Relaxed point defects in NaPrSe2 (R-3m)

Each is one defect in a periodic cell, named by the atoms that it adds and removes. Nearby atoms may have rearranged, and its site needn't be the most stable one. Unless it was free, the lattice is the bulk crystal's, which may come from another functional.

One interstitial Cl atom (ClNa16Pr16Se32), relaxed in r2SCAN with the lattice free:
65
Lattice="0.0637 -9.9941 7.071 -8.5281 4.9585 6.9389 -17.1307 -10.0002 6.9065" pbc="T T T"
Cl -4.137 -2.267 1.922
Pr -6.445 -1.19 3.542
Pr -4.102 -5.051 3.841
Se -4.229 0.03 5.142
Se -8.501 -7.401 5.167
Se -6.363 -3.692 5.206
Se -4.198 -7.5 5.322
Na -17.062 -9.953 6.897
Na -12.766 -9.939 6.939
Na -14.905 -6.169 6.932
Na -12.735 -2.526 6.905
Na -10.655 1.19 6.923
Na -8.528 -9.913 7.015
Na -10.62 -6.186 6.958
Na -8.514 -2.514 6.986
Na -4.161 -9.934 7.074
Na -6.375 -6.193 7.068
Se -17.099 -12.465 8.746
Se -19.207 -8.72 8.699
Se -12.756 -12.46 8.772
Se -8.482 -12.367 8.828
Se -14.895 -8.715 8.752
Se -10.581 -8.711 8.81
Se -12.728 -4.989 8.847
Se -8.439 -4.985 8.848
Se -17.001 -4.947 8.756
Se -6.292 -8.752 8.879
Se -10.641 -1.248 8.867
Pr -17.067 -7.444 10.344
Pr -14.891 -11.224 10.409
Pr -19.151 -11.131 10.423
Pr -12.725 -7.509 10.44
Pr -21.357 -7.449 10.393
Pr -19.177 -3.696 10.405
Pr -12.726 -14.943 10.49
Pr -10.628 -11.228 10.496
Pr -8.452 -7.473 10.525
Pr -10.563 -3.775 10.505
Pr -14.87 -3.865 10.65
Se -14.914 -13.695 12.091
Se -10.53 -13.733 12.129
Se -19.181 -13.641 12.113
Se -17.101 -9.952 12.059
Se -12.788 -9.973 12.12
Se -19.184 -6.216 12.057
Se -8.469 -9.972 12.227
Se -14.905 -6.279 12.162
Se -10.618 -6.257 12.206
Na -15.302 -8.514 13.588
Na -17.304 -12.447 13.729
Na -23.463 -8.735 13.897
Na -19.223 -8.7 13.916
Na -19.088 -16.197 14.029
Na -21.337 -12.429 13.959
Se -15.314 -12.016 15.53
Se -14.284 -9.918 15.582
Se -23.428 -11.251 15.726
Se -19.151 -11.221 15.749
Se -21.257 -14.966 15.776
Pr -16.857 -10.016 17.318
Pr -23.41 -13.721 17.443
Pr -25.542 -10.01 17.359
Se -23.434 -16.22 19.122
Se -25.574 -12.466 19.09
Se -21.272 -12.463 19.13
